Relaxed structures from a DFT study of Si on Ga's site at the coherent twin boundary on (111) in GaSb (F-43m)

They can include metastable forms and reference structures, such as a clean host or a free molecule. Learned potentials proposed many of the starting structures, and made any amorphous part.

A guest at one site (Ga119Sb120Si, charge +1), relaxed in r2SCAN:
240
Lattice="13.009 -7.5107 0 0 15.0215 0 0 0 35.4334" pbc="T T T"
Sb 6.503 -3.755 2.638
Sb 10.84 -3.755 2.636
Sb 0 0 2.635
Sb 4.337 0 2.636
Sb 8.672 0 2.644
Sb 2.169 3.756 2.636
Sb 6.505 3.756 2.638
Sb 10.84 3.754 2.636
Sb 0 7.509 2.638
Sb 4.336 7.511 2.644
Sb 8.671 7.511 2.636
Sb 2.168 11.265 2.636
Ga 8.672 -5.007 3.516
Ga 2.169 -1.252 3.513
Ga 6.503 -1.252 3.522
Ga 10.843 -1.253 3.522
Ga 0 2.504 3.513
Ga 4.337 2.504 3.517
Ga 8.673 2.506 3.522
Ga 2.167 6.258 3.522
Ga 6.507 6.258 3.522
Ga 10.84 6.259 3.513
Ga 0 10.013 3.516
Ga 4.336 10.016 3.522
Sb 8.669 -5.006 6.173
Sb 2.167 -1.252 6.17
Sb 6.5 -1.252 6.18
Sb 10.842 -1.255 6.18
Sb -0.001 2.503 6.17
Sb 4.338 2.505 6.173
Sb 8.674 2.507 6.18
Sb 2.165 6.255 6.18
Sb 6.508 6.258 6.18
Sb 10.84 6.259 6.17
Sb -0.001 10.011 6.173
Sb 4.334 10.017 6.18
Ga 10.84 -6.259 7.047
Ga 2.169 1.252 7.048
Ga 0 12.517 7.048
Ga 4.33 -2.5 7.071
Ga 8.671 -2.503 7.06
Ga 10.841 1.25 7.06
Ga 6.506 1.253 7.06
Ga 0 4.999 7.07
Ga 4.338 5.008 7.06
Ga 8.679 5.011 7.07
Ga 2.168 8.76 7.06
Ga 6.503 8.764 7.06
Sb 10.83 -6.254 9.726
Sb 8.666 -2.502 9.736
Sb 10.84 1.245 9.736
Sb 2.177 1.257 9.726
Sb 6.508 1.255 9.736
Sb 4.34 5.009 9.736
Sb 2.166 8.756 9.736
Sb 6.498 8.765 9.736
Sb -0.001 12.506 9.726
Sb 4.326 -2.499 9.754
Sb -0.001 4.996 9.754
Sb 8.681 5.012 9.754
Ga 13.007 -5.034 10.608
Ga 10.836 -1.258 10.626
Ga 6.5 -1.247 10.626
Ga 4.343 2.508 10.62
Ga 8.678 2.502 10.626
Ga 13.007 2.493 10.62
Ga 2.17 6.253 10.626
Ga 6.506 6.264 10.626
Ga 10.862 6.271 10.608
Ga 4.328 10.013 10.626
Ga 8.662 10.018 10.62
Ga 2.144 13.782 10.608
Sb 8.658 -4.999 13.273
Sb 10.843 -1.266 13.278
Sb 2.144 -1.238 13.289
Sb 6.49 -1.247 13.278
Sb 0 2.475 13.289
Sb 4.351 2.512 13.273
Sb 8.684 2.513 13.278
Sb 2.165 6.244 13.278
Sb 6.518 6.264 13.278
Sb 10.865 6.273 13.289
Sb 0 9.997 13.273
Sb 4.325 10.023 13.278
Ga 10.816 -3.768 14.186
Ga 6.491 -3.749 14.174
Si -0.001 0 14.166
Ga 4.337 0.027 14.186
Ga 8.672 0 14.172
Ga 2.192 3.742 14.186
Ga 10.863 3.74 14.186
Ga 6.516 3.762 14.174
Ga -0.001 7.496 14.174
Ga 4.335 7.51 14.172
Ga 8.67 7.538 14.186
Ga 2.145 11.251 14.186
Sb 6.504 -3.755 16.824
Sb 10.838 -3.744 16.83
Sb 0 0 16.789
Sb 4.347 -0.004 16.83
Sb 8.673 0 16.823
Sb 10.832 3.748 16.83
Sb 2.17 3.767 16.83
Sb 6.505 3.755 16.824
Sb 0 7.51 16.824
Sb 4.336 7.51 16.823
Sb 8.662 7.507 16.83
Sb 2.177 11.258 16.83
Ga 10.819 -6.247 17.692
Ga 4.341 -2.507 17.719
Ga 8.664 -2.499 17.717
Ga 10.84 1.242 17.717
Ga 2.189 1.264 17.693
Ga 6.512 1.256 17.717
Ga -0.001 5.012 17.719
Ga 4.344 5.012 17.717
Ga 8.667 5.004 17.719
Ga 2.168 8.753 17.717
Ga 6.496 8.767 17.717
Ga -0.001 12.493 17.693
Sb 10.851 -6.265 20.348
Sb 2.158 1.245 20.349
Sb 0 12.53 20.349
Sb 4.338 -2.505 20.367
Sb 8.674 -2.503 20.365
Sb 6.505 1.25 20.365
Sb 10.84 1.252 20.365
Sb 0 5.009 20.367
Sb 4.335 5.008 20.365
Sb 8.671 5.006 20.367
Sb 2.169 8.763 20.365
Sb 6.504 8.761 20.365
Ga 8.677 -5.01 21.238
Ga 2.17 -1.253 21.247
Ga -0.001 2.505 21.246
Ga 4.331 2.5 21.238
Ga 10.839 6.258 21.246
Ga 0 10.02 21.238
Ga 6.505 -1.253 21.252
Ga 10.84 -1.251 21.252
Ga 8.671 2.502 21.252
Ga 2.168 6.26 21.252
Ga 6.503 6.258 21.252
Ga 4.337 10.013 21.252
Sb 8.678 -5.01 23.891
Sb 2.167 -1.251 23.896
Sb 6.505 -1.252 23.9
Sb 10.841 -1.251 23.9
Sb 0 2.502 23.896
Sb 4.332 2.501 23.891
Sb 8.672 2.503 23.9
Sb 2.168 6.259 23.9
Sb 6.504 6.259 23.9
Sb 10.842 6.26 23.896
Sb 0 10.02 23.891
Sb 4.337 10.014 23.9
Ga 6.508 -3.758 24.783
Ga 10.841 -3.756 24.786
Ga 0 0 24.787
Ga 4.335 -0.001 24.786
Ga 8.672 0 24.789
Ga 2.167 3.754 24.786
Ga 6.501 3.753 24.783
Ga 10.841 3.756 24.786
Ga 0 7.515 24.783
Ga 4.336 7.51 24.789
Ga 8.673 7.51 24.786
Ga 2.168 11.267 24.786
Sb 6.507 -3.756 27.454
Sb 10.842 -3.756 27.456
Sb 0.001 0 27.457
Sb 4.337 0.001 27.456
Sb 8.673 0 27.457
Sb 2.169 3.755 27.456
Sb 6.504 3.755 27.454
Sb 10.842 3.756 27.456
Sb 0.001 7.513 27.454
Sb 4.337 7.511 27.458
Sb 8.674 7.511 27.456
Sb 2.169 11.267 27.456
Ga 8.675 -5.007 28.344
Ga 2.17 -1.251 28.344
Ga 6.506 -1.252 28.342
Ga 10.843 -1.251 28.342
Ga 0.002 2.504 28.343
Ga 4.337 2.504 28.345
Ga 8.674 2.505 28.342
Ga 2.169 6.26 28.342
Ga 6.506 6.259 28.342
Ga 10.842 6.26 28.343
Ga 0.001 10.015 28.344
Ga 4.338 10.016 28.342
Sb 8.672 -5.007 30.996
Sb 2.168 -1.252 30.995
Sb 6.504 -1.252 30.994
Sb 10.841 -1.252 30.994
Sb 0 2.503 30.994
Sb 4.337 2.504 30.996
Sb 8.673 2.504 30.994
Sb 2.168 6.259 30.994
Sb 6.505 6.259 30.994
Sb 10.841 6.259 30.994
Sb 0 10.014 30.996
Sb 4.336 10.015 30.994
Ga 10.841 -6.259 31.876
Ga 4.337 -2.503 31.877
Ga 8.673 -2.503 31.877
Ga 2.169 1.252 31.876
Ga 6.506 1.252 31.877
Ga 10.841 1.251 31.877
Ga 0.001 5.007 31.876
Ga 4.337 5.008 31.877
Ga 8.673 5.007 31.876
Ga 2.169 8.762 31.877
Ga 6.504 8.763 31.877
Ga 0 12.518 31.876
Sb 10.84 -6.259 34.531
Sb 4.336 -2.504 34.532
Sb 8.672 -2.503 34.533
Sb 2.168 1.252 34.532
Sb 6.505 1.252 34.533
Sb 10.84 1.251 34.533
Sb 0 5.007 34.532
Sb 4.337 5.008 34.533
Sb 8.673 5.007 34.531
Sb 2.169 8.761 34.533
Sb 6.503 8.762 34.533
Sb 0 12.517 34.532
Ga 6.504 -3.755 35.414
Ga 10.841 -3.755 35.413
Ga 0 0 35.412
Ga 4.337 0 35.413
Ga 8.673 0 35.419
Ga 2.169 3.756 35.413
Ga 6.505 3.756 35.414
Ga 10.841 3.755 35.413
Ga 0 7.51 35.414
Ga 4.337 7.511 35.419
Ga 8.673 7.511 35.413
Ga 2.169 11.266 35.413

A guest at one site (Ga119Sb120Si, charge +1), relaxed in r2SCAN:
240
Lattice="13.009 -7.5107 0 0 15.0215 0 0 0 35.4334" pbc="T T T"
Ga 10.864 -3.74 0.008
Ga 4.338 -0.027 0.008
Ga 2.146 3.771 0.008
Ga 10.817 3.768 0.008
Ga 8.672 7.484 0.008
Ga 2.193 11.279 0.008
Sb 6.504 -3.755 2.646
Sb 0 0 2.613
Sb 8.672 0 2.645
Sb 6.504 3.756 2.646
Sb 0 7.511 2.646
Sb 4.336 7.511 2.645
Sb 10.832 -3.747 2.652
Sb 4.347 0.004 2.652
Sb 10.838 3.744 2.653
Sb 2.176 3.763 2.653
Sb 8.661 7.515 2.652
Sb 2.17 11.255 2.652
Ga 8.668 -5.004 3.54
Ga 2.19 -1.264 3.515
Ga 6.513 -1.255 3.539
Ga 10.84 -1.242 3.539
Ga 0 2.529 3.515
Ga 4.341 2.507 3.54
Ga 8.665 2.499 3.539
Ga 10.819 6.247 3.515
Ga 2.169 6.269 3.538
Ga 6.496 6.255 3.539
Ga 0 10.009 3.54
Ga 4.345 10.009 3.538
Sb 8.671 -5.006 6.187
Sb 10.839 -1.252 6.185
Sb 2.157 -1.245 6.169
Sb 6.504 -1.25 6.185
Sb 0 2.491 6.169
Sb 4.338 2.505 6.186
Sb 8.674 2.503 6.185
Sb 2.169 6.258 6.185
Sb 6.504 6.261 6.186
Sb 10.851 6.265 6.169
Sb 0 10.012 6.186
Sb 4.335 10.014 6.185
Ga 10.839 -6.257 7.072
Ga 4.332 -2.5 7.062
Ga 8.672 -2.502 7.077
Ga 2.17 1.253 7.072
Ga 6.506 1.253 7.077
Ga 10.842 1.251 7.077
Ga 0 5.002 7.062
Ga 4.338 5.008 7.077
Ga 8.678 5.011 7.062
Ga 2.168 8.762 7.077
Ga 6.504 8.764 7.077
Ga 0.001 12.516 7.072
Sb 10.841 -6.26 9.74
Sb 4.332 -2.501 9.734
Sb 8.671 -2.504 9.744
Sb 2.167 1.251 9.74
Sb 6.504 1.252 9.744
Sb 10.841 1.251 9.744
Sb -0.001 5.002 9.734
Sb 4.337 5.007 9.744
Sb 8.676 5.009 9.734
Sb 2.167 8.762 9.744
Sb 6.503 8.763 9.744
Sb -0.001 12.519 9.74
Ga 8.672 -5.008 10.63
Ga 2.166 -1.252 10.629
Ga 6.5 -1.253 10.628
Ga 10.842 -1.255 10.628
Ga -0.001 2.502 10.63
Ga 4.335 2.503 10.63
Ga 8.673 2.506 10.628
Ga 2.165 6.256 10.628
Ga 6.506 6.258 10.628
Ga 10.84 6.259 10.63
Ga -0.001 10.014 10.63
Ga 4.334 10.016 10.628
Sb 8.674 -5.008 13.28
Sb 2.169 -1.252 13.279
Sb 6.504 -1.253 13.278
Sb 10.843 -1.252 13.278
Sb 0 2.504 13.28
Sb 4.336 2.503 13.28
Sb 8.673 2.505 13.278
Sb 2.167 6.258 13.278
Sb 6.506 6.258 13.278
Sb 10.841 6.259 13.28
Sb 0 10.015 13.28
Sb 4.337 10.016 13.278
Ga 6.505 -3.756 14.163
Ga 10.841 -3.756 14.163
Ga 0 0 14.162
Ga 4.336 0 14.163
Ga 8.673 0 14.159
Ga 2.168 3.755 14.163
Ga 6.504 3.755 14.163
Ga 10.841 3.755 14.163
Ga 0 7.511 14.162
Ga 4.336 7.511 14.159
Ga 8.673 7.51 14.163
Ga 2.168 11.266 14.163
Sb 6.506 -3.756 16.817
Sb 10.842 -3.755 16.817
Sb 0.001 0 16.816
Sb 4.337 0 16.817
Sb 8.673 0 16.814
Sb 2.169 3.755 16.817
Sb 6.505 3.755 16.817
Sb 10.841 3.755 16.817
Sb 0.001 7.511 16.817
Sb 4.337 7.511 16.814
Sb 8.673 7.51 16.817
Sb 2.169 11.266 16.817
Ga 10.841 -6.259 17.699
Ga 4.337 -2.504 17.699
Ga 8.673 -2.503 17.699
Ga 2.168 1.251 17.699
Ga 6.505 1.251 17.699
Ga 10.84 1.251 17.699
Ga 0 5.007 17.699
Ga 4.336 5.007 17.699
Ga 8.672 5.006 17.699
Ga 2.169 8.762 17.699
Ga 6.504 8.762 17.699
Ga 0 12.518 17.699
Sb 10.842 -6.259 20.355
Sb 4.337 -2.504 20.354
Sb 8.674 -2.503 20.355
Sb 2.169 1.251 20.355
Sb 6.505 1.251 20.355
Sb 10.841 1.252 20.355
Sb 0.001 5.008 20.355
Sb 4.336 5.008 20.355
Sb 8.673 5.007 20.355
Sb 2.17 8.763 20.355
Sb 6.505 8.761 20.355
Sb 0.001 12.518 20.355
Ga 8.673 -5.008 21.235
Ga 2.169 -1.253 21.235
Ga 6.505 -1.253 21.237
Ga 10.842 -1.252 21.237
Ga 0 2.504 21.236
Ga 4.336 2.503 21.234
Ga 8.672 2.503 21.237
Ga 2.168 6.259 21.237
Ga 6.505 6.257 21.237
Ga 10.84 6.258 21.236
Ga 0 10.014 21.234
Ga 4.337 10.014 21.237
Sb 8.674 -5.008 23.89
Sb 2.17 -1.253 23.891
Sb 6.506 -1.254 23.893
Sb 10.843 -1.251 23.893
Sb 0.001 2.504 23.891
Sb 4.336 2.503 23.89
Sb 8.672 2.504 23.893
Sb 2.168 6.26 23.893
Sb 6.505 6.257 23.893
Sb 10.841 6.258 23.891
Sb 0.001 10.015 23.89
Sb 4.339 10.015 23.893
Ga 6.508 -3.758 24.781
Ga 10.84 -3.755 24.776
Ga 0 -0.001 24.772
Ga 4.337 0 24.776
Ga 8.673 -0.001 24.776
Ga 2.169 3.755 24.775
Ga 6.501 3.753 24.781
Ga 10.841 3.754 24.776
Ga 0 7.514 24.781
Ga 4.336 7.51 24.776
Ga 8.672 7.51 24.776
Ga 2.168 11.265 24.775
Sb 0.001 0 27.448
Sb 6.513 -3.759 27.459
Sb 10.841 -3.752 27.452
Sb 4.34 -0.001 27.452
Sb 8.674 0 27.451
Sb 2.17 3.758 27.452
Sb 6.498 3.752 27.459
Sb 10.84 3.754 27.452
Sb 0.001 7.519 27.459
Sb 4.337 7.511 27.451
Sb 8.671 7.51 27.452
Sb 2.171 11.264 27.452
Ga 8.683 -5.012 28.347
Ga 2.171 -1.252 28.325
Ga 6.509 -1.254 28.337
Ga 10.843 -1.248 28.337
Ga 0.002 2.505 28.325
Ga 4.329 2.499 28.347
Ga 8.671 2.503 28.337
Ga 2.169 6.263 28.337
Ga 6.503 6.257 28.337
Ga 10.841 6.259 28.325
Ga 0.002 10.025 28.347
Ga 4.341 10.014 28.337
Sb 8.681 -5.012 31.01
Sb 2.178 -1.258 30.982
Sb 6.509 -1.254 30.992
Sb 10.841 -1.246 30.992
Sb 0 2.515 30.982
Sb 4.328 2.499 31.01
Sb 8.668 2.501 30.992
Sb 2.168 6.265 30.992
Sb 6.499 6.256 30.992
Sb 10.831 6.253 30.982
Sb 0 10.024 31.01
Sb 4.341 10.011 30.992
Ga 10.864 -6.272 31.86
Ga 4.346 -2.509 31.871
Ga 8.679 -2.503 31.878
Ga 2.146 1.239 31.859
Ga 6.502 1.247 31.878
Ga 10.838 1.257 31.878
Ga 0 5.018 31.871
Ga 4.331 5.008 31.878
Ga 8.664 5.002 31.872
Ga 2.172 8.768 31.878
Ga 6.508 8.758 31.878
Ga 0 12.544 31.86
Sb 10.866 -6.273 34.545
Sb 4.351 -2.512 34.527
Sb 8.684 -2.513 34.533
Sb 2.143 1.238 34.544
Sb 6.49 1.247 34.533
Sb 10.844 1.267 34.533
Sb 0 5.024 34.527
Sb 4.325 4.997 34.533
Sb 8.658 4.999 34.528
Sb 2.165 8.777 34.533
Sb 6.519 8.758 34.533
Sb 0 12.547 34.545
Ga 6.517 -3.762 35.43
Si 0 0 35.423
Ga 8.673 0.001 35.427
Ga 6.492 3.749 35.43
Ga 0.001 7.525 35.429
Ga 4.337 7.511 35.427
